Relaxed structures: I41/amd Sn(110) on P-62m CaAgAs(10-10)

9 cells of Sn(110) on 4 of CaAgAs(10-10), with [1-10] along [0001]; the film is strained by +3.3% and +0.2% in the plane and −1.2% along its normal. The learned potential PET-MAD placed the film on the substrate, for up to three pairs of terminations. DFT then relaxed up to 6 Å on each side of the interface, with the rest of the substrate held and the rest of the film rigid, and the same atoms of each slab alone.

The interface (Ag48As48Ca48Sn54), relaxed in r2SCAN+rVV10:
198
Lattice="-8.5283 0 0 -4.2642 -14.3607 0 0 0 50.4" pbc="T T F"
As -8.528 -14.356 7.653
As -4.264 -14.356 7.653
Ca -8.529 -11.462 7.741
Ca -4.265 -11.462 7.741
As -8.528 -7.175 7.653
As -4.264 -7.175 7.653
Ca -8.529 -4.282 7.741
Ca -4.265 -4.282 7.741
Ag -10.661 -8.773 7.91
Ag -6.397 -8.773 7.91
Ag -6.397 -1.593 7.91
Ag -2.132 -1.593 7.91
Ag -10.665 -13.459 9.203
Ag -6.401 -13.459 9.203
Ag -6.401 -6.278 9.203
Ag -2.137 -6.278 9.203
As -10.66 -10.79 9.655
As -6.396 -10.79 9.655
As -6.396 -3.609 9.655
As -2.132 -3.609 9.655
Ca -8.529 -8.629 10.255
Ca -4.265 -8.629 10.255
Ca -8.529 -1.448 10.255
Ca -4.265 -1.448 10.255
Ca -8.529 -12.288 11.298
Ca -4.265 -12.288 11.298
Ca -8.529 -5.108 11.298
Ca -4.265 -5.108 11.298
As -6.397 -7.183 11.819
As -2.133 -7.183 11.819
As -6.397 -0.003 11.819
As -2.133 -0.003 11.819
Ag -10.66 -9.875 12.307
Ag -6.396 -9.875 12.307
Ag -6.396 -2.694 12.307
Ag -2.132 -2.694 12.307
Ag -10.66 -12.562 13.859
Ag -6.396 -12.562 13.859
As -8.528 -10.771 13.859
As -4.264 -10.771 13.859
Ca -8.528 -7.799 13.859
Ca -4.264 -7.799 13.859
Ag -6.396 -5.382 13.859
Ag -2.132 -5.382 13.859
As -8.528 -3.59 13.859
As -4.264 -3.59 13.859
Ca -8.528 -0.619 13.859
Ca -4.264 -0.619 13.859
Ag -10.66 -9.875 15.41
Ag -6.396 -9.875 15.41
Ag -6.396 -2.694 15.41
Ag -2.132 -2.694 15.41
As -6.396 -7.18 15.932
As -2.132 -7.18 15.932
As -6.396 0 15.932
As -2.132 0 15.932
Ca -8.528 -12.256 16.432
Ca -4.264 -12.256 16.432
Ca -8.528 -5.076 16.432
Ca -4.264 -5.076 16.432
Ca -8.528 -8.666 17.504
Ca -4.264 -8.666 17.504
Ca -8.528 -1.486 17.504
Ca -4.264 -1.486 17.504
As -10.66 -10.771 18.004
As -6.396 -10.771 18.004
As -6.396 -3.59 18.004
As -2.132 -3.59 18.004
Ag -10.66 -13.465 18.525
Ag -6.396 -13.465 18.525
Ag -6.396 -6.284 18.525
Ag -2.132 -6.284 18.525
Ca -8.528 -11.389 20.077
Ca -4.264 -11.389 20.077
Ag -10.66 -8.972 20.077
Ag -6.396 -8.972 20.077
As -8.528 -7.18 20.077
As -4.264 -7.18 20.077
Ca -8.528 -4.209 20.077
Ca -4.264 -4.209 20.077
Ag -6.396 -1.792 20.077
Ag -2.132 -1.792 20.077
As -4.264 0 20.077
As 0 0 20.077
Ag -10.66 -13.465 21.629
Ag -6.396 -13.465 21.629
Ag -6.396 -6.284 21.629
Ag -2.132 -6.284 21.629
As -10.66 -10.771 22.15
As -6.396 -10.771 22.15
As -6.396 -3.59 22.15
As -2.132 -3.59 22.15
Ca -8.528 -8.666 22.65
Ca -4.264 -8.666 22.65
Ca -8.528 -1.486 22.65
Ca -4.264 -1.486 22.65
Ca -8.528 -12.256 23.722
Ca -4.264 -12.256 23.722
Ca -8.528 -5.076 23.722
Ca -4.264 -5.076 23.722
As -6.396 -7.18 24.223
As -2.132 -7.18 24.223
As -6.396 0 24.223
As -2.132 0 24.223
Ag -10.66 -9.875 24.744
Ag -6.396 -9.875 24.744
Ag -6.396 -2.694 24.744
Ag -2.132 -2.694 24.744
Ag -10.671 -12.555 26.281
Ag -6.402 -12.57 26.299
As -8.524 -10.758 26.282
As -4.28 -10.776 26.292
Ca -8.534 -7.786 26.282
Ca -4.281 -7.795 26.304
Ag -6.398 -5.383 26.301
Ag -2.156 -5.372 26.293
As -8.538 -3.59 26.271
As -4.265 -3.6 26.297
Ca -8.543 -0.623 26.304
Ca -4.266 -0.63 26.289
Ag -10.683 -9.872 27.8
Ag -6.386 -9.86 27.827
Ag -6.403 -2.667 27.784
Ag -2.138 -2.663 27.835
As -10.679 -14.357 28.336
As -2.16 -7.155 28.348
As -6.424 -7.166 28.406
As -2.15 -0.003 28.373
Ca -8.547 -12.25 28.835
Ca -8.56 -5.035 28.837
Ca -4.292 -12.255 28.906
Ca -4.326 -5.076 28.935
Ca -8.559 -8.695 29.833
Ca -4.267 -8.634 29.991
Ca -4.33 -1.481 29.967
Ca -8.496 -1.419 30.083
As -6.432 -10.751 30.443
As -10.692 -10.739 30.396
As -2.168 -3.578 30.397
As -6.488 -3.532 30.361
Ag -10.641 -13.41 30.857
Ag -2.041 -6.334 30.937
Ag -6.494 -13.411 30.951
Ag -6.665 -6.219 31.042
Sn -8.602 -10.972 32.366
Sn -4.769 -3.812 32.521
Sn -2.075 -1.561 32.529
Sn -4.317 -6.819 32.637
Sn -8.714 -4.622 32.571
Sn -4.438 -10.445 32.728
Sn -8.798 -14.154 32.835
Sn -4.163 -13.554 32.77
Sn -8.886 -7.756 32.803
Sn -6.603 -7.09 34.533
Sn -2.308 -5.778 34.591
Sn -6.561 -13.366 34.736
Sn -10.929 -8.925 34.748
Sn -6.68 -0.904 34.66
Sn -10.851 -11.985 34.847
Sn -6.56 -10.316 34.894
Sn -6.655 -3.965 34.883
Sn -2.588 -2.797 35.142
Sn -8.761 -9.534 36.746
Sn -4.502 -11.286 36.82
Sn -4.467 -7.994 36.811
Sn -4.51 -4.881 36.795
Sn -8.752 -3.228 36.807
Sn -4.58 -1.412 36.827
Sn -0.259 -0.085 36.837
Sn -8.751 -12.738 36.874
Sn -8.791 -6.43 36.887
Sn -10.906 -13.576 38.875
Sn -6.642 -11.981 38.875
Sn -10.906 -10.385 38.875
Sn -6.642 -8.79 38.875
Sn -2.378 -7.194 38.875
Sn -6.642 -5.598 38.875
Sn -2.378 -4.003 38.875
Sn -6.642 -2.407 38.875
Sn -2.378 -0.811 38.875
Sn -4.508 -12.786 40.977
Sn -8.772 -11.19 40.977
Sn -4.508 -9.595 40.977
Sn -8.772 -7.999 40.977
Sn -4.508 -6.403 40.977
Sn -8.772 -4.808 40.977
Sn -4.508 -3.212 40.977
Sn -8.772 -1.616 40.977
Sn -4.508 -0.021 40.977
Sn -6.64 -13.577 42.905
Sn -10.905 -11.982 42.905
Sn -6.64 -10.386 42.905
Sn -10.905 -8.79 42.905
Sn -6.641 -7.195 42.905
Sn -2.376 -5.599 42.905
Sn -6.64 -4.003 42.905
Sn -2.376 -2.408 42.905
Sn -6.64 -0.812 42.905

The strained slab of I41/amd Sn(110) alone (Sn54), relaxed in r2SCAN+rVV10:
54
Lattice="-8.5283 0 0 -4.2642 -14.3607 0 0 0 24" pbc="T T F"
Sn -4.572 -13.315 6.864
Sn -8.838 -11.719 6.864
Sn -4.573 -10.123 6.864
Sn -8.836 -8.527 6.862
Sn -4.574 -6.932 6.864
Sn -8.837 -5.337 6.865
Sn -4.573 -3.741 6.862
Sn -8.837 -2.146 6.866
Sn -4.573 -0.549 6.862
Sn -6.921 -13.433 8.742
Sn -11.185 -11.837 8.743
Sn -6.921 -10.242 8.742
Sn -2.656 -8.646 8.742
Sn -6.921 -7.051 8.743
Sn -2.658 -5.454 8.742
Sn -6.919 -3.859 8.743
Sn -2.659 -2.263 8.742
Sn -6.919 -0.668 8.743
Sn -9.005 -12.995 10.995
Sn -4.74 -11.399 10.995
Sn -9.005 -9.803 10.995
Sn -4.74 -8.209 10.995
Sn -9.005 -6.612 10.996
Sn -4.741 -5.017 10.995
Sn -9.005 -3.421 10.995
Sn -4.741 -1.825 10.995
Sn -0.476 -0.23 10.995
Sn -11.267 -13.413 12.998
Sn -7.003 -11.818 12.998
Sn -11.267 -10.222 12.998
Sn -7.003 -8.626 12.998
Sn -2.738 -7.031 12.998
Sn -7.003 -5.435 12.998
Sn -2.738 -3.839 12.998
Sn -7.003 -2.244 12.998
Sn -2.738 -0.648 12.998
Sn -9.133 -14.218 15.101
Sn -4.869 -12.623 15.101
Sn -9.133 -11.027 15.101
Sn -4.869 -9.431 15.101
Sn -9.133 -7.836 15.101
Sn -4.869 -6.24 15.101
Sn -9.133 -4.644 15.101
Sn -4.869 -3.049 15.101
Sn -0.604 -1.453 15.101
Sn -7.001 -13.414 17.029
Sn -11.265 -11.819 17.029
Sn -7.001 -10.223 17.029
Sn -2.737 -8.627 17.029
Sn -7.001 -7.032 17.029
Sn -2.737 -5.436 17.029
Sn -7.001 -3.84 17.029
Sn -2.737 -2.245 17.029
Sn -7.001 -0.649 17.029

The interface (Ag48As48Ca48Sn54), relaxed in r2SCAN+rVV10:
198
Lattice="-8.5283 0 0 -4.2642 -14.3607 0 0 0 50.4" pbc="T T F"
Ag -10.664 -13.132 7.551
Ag -6.4 -13.132 7.551
Ag -6.4 -5.952 7.551
Ag -2.136 -5.952 7.551
As -10.658 -10.607 7.78
As -6.394 -10.607 7.78
As -6.394 -3.426 7.78
As -2.13 -3.426 7.78
Ca -8.526 -8.723 8.147
Ca -4.262 -8.723 8.147
Ca -8.526 -1.543 8.147
Ca -4.262 -1.543 8.147
Ca -8.531 -12.09 9.377
Ca -4.267 -12.09 9.377
Ca -8.531 -4.909 9.377
Ca -4.267 -4.909 9.377
As -10.661 -7.204 9.822
As -6.397 -7.204 9.822
As -6.397 -0.023 9.822
As -2.133 -0.023 9.822
Ag -10.664 -9.865 10.375
Ag -6.4 -9.865 10.375
Ag -6.4 -2.685 10.375
Ag -2.136 -2.685 10.375
Ag -10.659 -12.543 11.901
Ag -6.395 -12.543 11.901
Ca -8.529 -7.784 11.881
Ca -4.265 -7.784 11.881
Ag -6.395 -5.362 11.901
Ag -2.131 -5.362 11.901
Ca -8.529 -0.603 11.881
Ca -4.265 -0.603 11.881
As -8.529 -10.747 11.956
As -4.265 -10.747 11.956
As -8.529 -3.567 11.956
As -4.265 -3.567 11.956
Ag -10.66 -9.875 13.431
Ag -6.396 -9.875 13.431
Ag -6.396 -2.694 13.431
Ag -2.132 -2.694 13.431
As -6.396 -7.18 13.952
As -2.132 -7.18 13.952
As -6.396 0 13.952
As -2.132 0 13.952
Ca -8.528 -12.256 14.452
Ca -4.264 -12.256 14.452
Ca -8.528 -5.076 14.452
Ca -4.264 -5.076 14.452
Ca -8.528 -8.666 15.524
Ca -4.264 -8.666 15.524
Ca -8.528 -1.486 15.524
Ca -4.264 -1.486 15.524
As -10.66 -10.771 16.025
As -6.396 -10.771 16.025
As -6.396 -3.59 16.025
As -2.132 -3.59 16.025
Ag -10.66 -13.465 16.546
Ag -6.396 -13.465 16.546
Ag -6.396 -6.284 16.546
Ag -2.132 -6.284 16.546
Ca -8.528 -11.389 18.097
Ca -4.264 -11.389 18.097
Ag -10.66 -8.972 18.097
Ag -6.396 -8.972 18.097
As -8.528 -7.18 18.097
As -4.264 -7.18 18.097
Ca -8.528 -4.209 18.097
Ca -4.264 -4.209 18.097
Ag -6.396 -1.792 18.097
Ag -2.132 -1.792 18.097
As -4.264 0 18.097
As 0 0 18.097
Ag -10.66 -13.465 19.649
Ag -6.396 -13.465 19.649
Ag -6.396 -6.284 19.649
Ag -2.132 -6.284 19.649
As -10.66 -10.771 20.17
As -6.396 -10.771 20.17
As -6.396 -3.59 20.17
As -2.132 -3.59 20.17
Ca -8.528 -8.666 20.671
Ca -4.264 -8.666 20.671
Ca -8.528 -1.486 20.671
Ca -4.264 -1.486 20.671
Ca -8.528 -12.256 21.742
Ca -4.264 -12.256 21.742
Ca -8.528 -5.076 21.742
Ca -4.264 -5.076 21.742
As -6.396 -7.18 22.243
As -2.132 -7.18 22.243
As -6.396 0 22.243
As -2.132 0 22.243
Ag -10.66 -9.875 22.764
Ag -6.396 -9.875 22.764
Ag -6.396 -2.694 22.764
Ag -2.132 -2.694 22.764
Ag -10.66 -12.562 24.316
Ag -6.396 -12.562 24.316
As -8.528 -10.771 24.316
As -4.264 -10.771 24.316
Ca -8.528 -7.799 24.316
Ca -4.264 -7.799 24.316
Ag -6.396 -5.382 24.316
Ag -2.132 -5.382 24.316
As -8.528 -3.59 24.316
As -4.264 -3.59 24.316
Ca -8.528 -0.619 24.316
Ca -4.264 -0.619 24.316
Ag -10.66 -9.875 25.867
Ag -6.396 -9.875 25.867
Ag -6.396 -2.694 25.867
Ag -2.132 -2.694 25.867
As -10.659 -14.356 26.352
As -6.4 -14.353 26.378
As -6.387 -7.179 26.364
As -2.131 -7.172 26.362
Ca -8.539 -12.259 26.894
Ca -4.261 -12.261 26.906
Ca -8.541 -5.08 26.895
Ca -4.264 -5.074 26.89
Ca -8.536 -8.669 27.914
Ca -4.244 -8.667 27.935
Ca -8.511 -1.476 27.92
Ca -4.286 -1.472 27.943
As -10.667 -10.779 28.49
As -6.405 -10.773 28.473
As -6.399 -3.601 28.473
As -2.148 -3.572 28.477
Ag -10.668 -13.465 28.944
Ag -6.451 -6.264 28.93
Ag -2.171 -6.275 28.947
Ag -6.417 -13.445 28.969
Ag -6.378 -8.82 30.323
Ag -2.127 -1.67 30.346
As -12.768 -14.327 30.446
As -8.574 -7.13 30.404
As -8.578 -14.335 30.511
Ag -10.613 -8.992 30.468
As -4.245 -7.132 30.453
Ca -8.561 -4.151 30.54
Ag -6.4 -1.765 30.455
Ca -8.497 -11.374 30.576
Ca -4.361 -11.37 30.612
Ca -4.292 -4.198 30.576
Sn -10.757 -13.911 32.496
Sn -6.883 -6.389 32.544
Sn -2.681 -7.52 32.79
Sn -6.512 -12.673 32.875
Sn -10.711 -10.671 32.89
Sn -6.484 -9.439 33.007
Sn -2.14 -4.473 32.981
Sn -6.392 -3.131 32.956
Sn -2.365 -1.36 33.062
Sn -4.472 -11.315 34.664
Sn -8.791 -9.647 34.832
Sn -4.492 -4.861 34.779
Sn -8.703 -3.272 34.767
Sn -4.668 -8.027 34.946
Sn -8.841 -6.547 34.915
Sn -4.643 -1.592 34.909
Sn -0.232 -0.105 34.916
Sn -8.662 -12.85 34.962
Sn -10.992 -12.21 36.908
Sn -11.053 -9.033 36.928
Sn -6.653 -13.871 36.962
Sn -6.756 -10.748 36.964
Sn -6.749 -7.383 36.999
Sn -2.414 -5.818 36.959
Sn -6.734 -4.311 36.961
Sn -2.544 -2.694 36.954
Sn -6.737 -1.029 36.992
Sn -4.576 -13.095 38.996
Sn -8.841 -11.499 38.996
Sn -4.577 -9.904 38.996
Sn -8.841 -8.308 38.996
Sn -4.576 -6.713 38.996
Sn -8.841 -5.117 38.996
Sn -4.577 -3.521 38.996
Sn -8.841 -1.926 38.996
Sn -4.577 -0.33 38.996
Sn -10.971 -13.9 41.099
Sn -6.707 -12.304 41.099
Sn -10.971 -10.709 41.099
Sn -6.707 -9.113 41.099
Sn -2.442 -7.517 41.099
Sn -6.707 -5.922 41.099
Sn -2.442 -4.326 41.099
Sn -6.707 -2.731 41.099
Sn -2.442 -1.135 41.099
Sn -8.839 -13.096 43.027
Sn -4.575 -11.5 43.027
Sn -8.839 -9.905 43.027
Sn -4.575 -8.309 43.027
Sn -8.839 -6.713 43.027
Sn -4.575 -5.118 43.027
Sn -8.839 -3.522 43.027
Sn -4.575 -1.926 43.027
Sn -0.311 -0.331 43.027

The interface (Ag48As48Ca48Sn54), relaxed in r2SCAN+rVV10:
198
Lattice="-8.5283 0 0 -4.2642 -14.3607 0 0 0 50.4" pbc="T T F"
Ca -8.53 -12.421 7.418
Ca -4.266 -12.421 7.418
Ca -8.53 -5.24 7.418
Ca -4.266 -5.24 7.418
As -10.662 -14.241 7.808
As -6.398 -14.241 7.808
As -6.398 -7.06 7.808
As -2.134 -7.06 7.808
Ag -10.664 -9.595 8.547
Ag -6.4 -9.595 8.547
Ag -6.4 -2.415 8.547
Ag -2.136 -2.415 8.547
As -8.53 -10.748 9.837
As -4.266 -10.748 9.837
Ca -8.53 -7.738 9.841
Ca -4.266 -7.738 9.841
As -8.53 -3.568 9.837
As -4.266 -3.568 9.837
Ca -8.53 -0.557 9.841
Ca -4.266 -0.557 9.841
Ag -10.661 -12.525 9.914
Ag -6.397 -12.525 9.914
Ag -6.397 -5.345 9.914
Ag -2.133 -5.345 9.914
Ag -10.661 -9.869 11.457
Ag -6.396 -9.869 11.457
Ag -6.396 -2.689 11.457
Ag -2.132 -2.689 11.457
As -10.662 -14.351 11.977
As -6.398 -14.351 11.977
As -6.398 -7.17 11.977
As -2.133 -7.17 11.977
Ca -8.528 -12.256 12.445
Ca -4.264 -12.256 12.445
Ca -8.528 -5.076 12.445
Ca -4.264 -5.076 12.445
Ca -8.528 -8.666 13.516
Ca -4.264 -8.666 13.516
Ca -8.528 -1.486 13.516
Ca -4.264 -1.486 13.516
As -10.66 -10.771 14.017
As -6.396 -10.771 14.017
As -6.396 -3.59 14.017
As -2.132 -3.59 14.017
Ag -10.66 -13.465 14.538
Ag -6.396 -13.465 14.538
Ag -6.396 -6.284 14.538
Ag -2.132 -6.284 14.538
Ca -8.528 -11.389 16.09
Ca -4.264 -11.389 16.09
Ag -10.66 -8.972 16.09
Ag -6.396 -8.972 16.09
As -8.528 -7.18 16.09
As -4.264 -7.18 16.09
Ca -8.528 -4.209 16.09
Ca -4.264 -4.209 16.09
Ag -6.396 -1.792 16.09
Ag -2.132 -1.792 16.09
As -4.264 0 16.09
As 0 0 16.09
Ag -10.66 -13.465 17.641
Ag -6.396 -13.465 17.641
Ag -6.396 -6.284 17.641
Ag -2.132 -6.284 17.641
As -10.66 -10.771 18.162
As -6.396 -10.771 18.162
As -6.396 -3.59 18.162
As -2.132 -3.59 18.162
Ca -8.528 -8.666 18.663
Ca -4.264 -8.666 18.663
Ca -8.528 -1.486 18.663
Ca -4.264 -1.486 18.663
Ca -8.528 -12.256 19.735
Ca -4.264 -12.256 19.735
Ca -8.528 -5.076 19.735
Ca -4.264 -5.076 19.735
As -6.396 -7.18 20.235
As -2.132 -7.18 20.235
As -6.396 0 20.235
As -2.132 0 20.235
Ag -10.66 -9.875 20.756
Ag -6.396 -9.875 20.756
Ag -6.396 -2.694 20.756
Ag -2.132 -2.694 20.756
Ag -10.66 -12.562 22.308
Ag -6.396 -12.562 22.308
As -8.528 -10.771 22.308
As -4.264 -10.771 22.308
Ca -8.528 -7.799 22.308
Ca -4.264 -7.799 22.308
Ag -6.396 -5.382 22.308
Ag -2.132 -5.382 22.308
As -8.528 -3.59 22.308
As -4.264 -3.59 22.308
Ca -8.528 -0.619 22.308
Ca -4.264 -0.619 22.308
Ag -10.66 -9.875 23.86
Ag -6.396 -9.875 23.86
Ag -6.396 -2.694 23.86
Ag -2.132 -2.694 23.86
As -6.396 -7.18 24.381
As -2.132 -7.18 24.381
As -6.396 0 24.381
As -2.132 0 24.381
Ca -8.528 -12.256 24.881
Ca -4.264 -12.256 24.881
Ca -8.528 -5.076 24.881
Ca -4.264 -5.076 24.881
Ca -4.266 -8.673 25.94
Ca -8.53 -8.67 25.955
Ca -8.53 -1.484 25.958
Ca -4.266 -1.485 25.955
As -10.662 -10.78 26.444
As -6.401 -10.778 26.447
As -6.4 -3.601 26.452
As -2.133 -3.596 26.451
Ag -10.662 -13.468 26.97
Ag -6.401 -13.469 26.98
Ag -6.404 -6.296 26.97
Ag -2.128 -6.288 26.966
Ag -10.676 -8.91 28.413
Ag -6.387 -8.898 28.421
Ag -6.396 -1.736 28.436
As -8.542 -14.349 28.539
As -4.262 -14.344 28.539
Ca -8.533 -11.413 28.546
Ca -4.271 -11.406 28.541
As -4.259 -7.18 28.52
Ca -8.534 -4.264 28.531
Ca -4.27 -4.251 28.531
Ag -2.137 -1.728 28.453
As -8.545 -7.216 28.576
Ag -6.407 -6.27 30.041
Ag -10.663 -13.432 30.123
Ag -6.402 -13.422 30.109
Ag -2.133 -6.263 30.07
As -10.643 -10.685 30.434
As -6.432 -10.658 30.435
As -6.407 -3.564 30.435
As -2.135 -3.561 30.43
Ca -8.514 -1.552 31.035
Ca -4.233 -8.694 31.106
Ca -4.29 -1.567 31.062
Ca -8.561 -8.726 31.247
Sn -6.417 -14.186 32.844
Sn -6.295 -6.699 32.826
Sn -10.67 -14.296 32.919
Sn -11.321 -11.503 32.872
Sn -5.812 -11.277 32.936
Sn -2.205 -6.269 32.862
Sn -6.31 -3.8 33.105
Sn -2.057 -3.257 33.103
Sn -10.541 -9.092 34.455
Sn -5.096 -8.806 34.583
Sn -8.615 -0.543 34.736
Sn -8.533 -13.993 34.847
Sn -8.112 -10.944 34.893
Sn -8.458 -6.793 34.858
Sn -4.278 -2.691 35.025
Sn -4.217 -5.803 35.051
Sn -8.418 -3.548 35.181
Sn -4.044 -12.02 35.721
Sn -6.53 -8.413 37.143
Sn -10.489 -13.452 37.242
Sn -10.57 -10.087 37.241
Sn -2.175 -6.714 37.212
Sn -6.406 -5.308 37.236
Sn -2.162 -3.574 37.191
Sn -6.371 -2.177 37.228
Sn -2.162 -0.38 37.167
Sn -6.48 -11.578 37.28
Sn -4.329 -13.837 39.217
Sn -8.593 -12.242 39.217
Sn -4.329 -10.646 39.217
Sn -8.593 -9.05 39.217
Sn -4.329 -7.455 39.217
Sn -8.593 -5.859 39.217
Sn -4.329 -4.263 39.217
Sn -8.593 -2.668 39.217
Sn -4.329 -1.072 39.217
Sn -6.459 -13.047 41.319
Sn -10.723 -11.451 41.319
Sn -6.459 -9.855 41.319
Sn -10.723 -8.26 41.319
Sn -6.459 -6.664 41.319
Sn -2.195 -5.068 41.319
Sn -6.459 -3.473 41.319
Sn -2.195 -1.877 41.319
Sn -6.459 -0.281 41.319
Sn -8.591 -13.838 43.247
Sn -4.327 -12.243 43.247
Sn -8.591 -10.647 43.247
Sn -4.327 -9.051 43.247
Sn -8.591 -7.456 43.247
Sn -4.327 -5.86 43.247
Sn -8.591 -4.264 43.247
Sn -4.327 -2.669 43.247
Sn -8.591 -1.073 43.247
